Relaxed structures: Zn0.25Cd0.75Se/Cd0.6875Mg0.3125S0.5Se0.5 on InP(001)

Each layer is strained to the substrate's lattice, and an alloy is one quasirandom cell.

A superlattice of the two layers (Cd35Mg6S14Se34Zn7), relaxed in r2SCAN:
96
Lattice="8.3226 0 0 0 8.3226 0 0 0 36.3785" pbc="T T T"
Cd 4.1 4.173 0.739
Zn 0.031 0.037 0.82
Cd 0.05 4.13 0.774
Cd 4.119 8.309 0.773
Se 6.335 8.321 2.199
Se 6.224 4.174 2.272
Se 1.983 8.322 2.358
Se 2.086 4.167 2.453
Zn 2.058 2.06 3.773
Cd 6.235 2.064 3.809
Zn 2.054 6.266 3.786
Cd 6.248 6.27 3.841
Se 4.028 2.071 5.244
Se 0.11 2.083 5.255
Se 0.125 6.242 5.301
Se 4.021 6.248 5.275
Cd 0.065 0.022 6.887
Cd 4.093 0.015 6.888
Cd 0.057 4.141 6.897
Cd 4.084 4.142 6.893
Se 6.241 4.163 8.438
Se 6.243 8.322 8.411
Se 2.077 0.11 8.58
Se 2.062 4.037 8.607
Cd 2.065 6.247 10.041
Zn 2.058 2.055 10.071
Cd 6.275 2.065 10.057
Cd 6.285 6.258 10.054
Se 4.047 2.081 11.493
Se 0.126 1.972 11.597
Se 4.162 6.235 11.607
Se 0.03 6.352 11.705
Zn 0.086 0.028 13.138
Cd 0.078 4.132 13.132
Cd 4.082 0.032 13.156
Cd 4.068 4.122 13.161
Se 6.362 0.035 14.484
Se 6.243 4.147 14.619
Se 1.969 0.009 14.769
Se 2.063 4.154 14.886
Cd 6.263 6.297 16.121
Cd 6.286 2.044 16.173
Zn 2.043 2.055 16.204
Zn 2.05 6.269 16.191
Se 4.073 2.049 17.604
Se 4.071 6.279 17.595
Se 0.097 2.061 17.707
Se 0.082 6.265 17.662
Cd 4.194 4.161 19.173
Cd 4.145 0.006 19.256
Cd 8.282 4.179 19.265
Cd 0.014 8.306 19.332
S 2.108 0.01 20.771
Se 2.108 4.152 20.791
S 6.208 4.203 20.754
S 6.213 8.275 20.751
Mg 6.162 6.244 22.143
Cd 6.225 2.074 22.202
Cd 2.098 2.011 22.324
Cd 2.15 6.311 22.293
S 8.29 2.007 23.711
S 4.266 6.264 23.711
Se 8.226 6.327 23.663
S 4.196 2.057 23.767
Mg 4.167 4.173 25.019
Cd 0.009 4.127 25.125
Mg 4.234 8.309 25.109
Mg 8.259 0.063 25.192
S 6.221 0.025 26.539
Se 6.159 4.143 26.6
Se 2.173 4.2 26.626
Se 2.108 8.284 26.573
Cd 6.173 2.006 28.14
Mg 2.094 6.258 28.14
Cd 6.228 6.321 28.08
Cd 2.157 2.063 28.197
Se 0.028 6.265 29.638
S 4.195 2.058 29.731
Se 8.298 2.059 29.696
Se 4.132 6.26 29.68
Cd 4.25 4.114 31.227
Cd 4.186 0.043 31.277
Cd 8.231 4.183 31.253
Cd 8.301 8.303 31.321
S 2.094 0.018 32.718
Se 2.08 4.136 32.74
S 6.24 4.199 32.844
S 6.229 8.275 32.806
Cd 2.129 6.307 34.229
Mg 6.197 6.257 34.206
Cd 2.046 2.004 34.289
Cd 6.277 2.057 34.271
S 4.22 6.251 35.646
S 4.154 2.07 35.692
Se 8.284 6.371 35.733
S 0.009 1.948 35.813
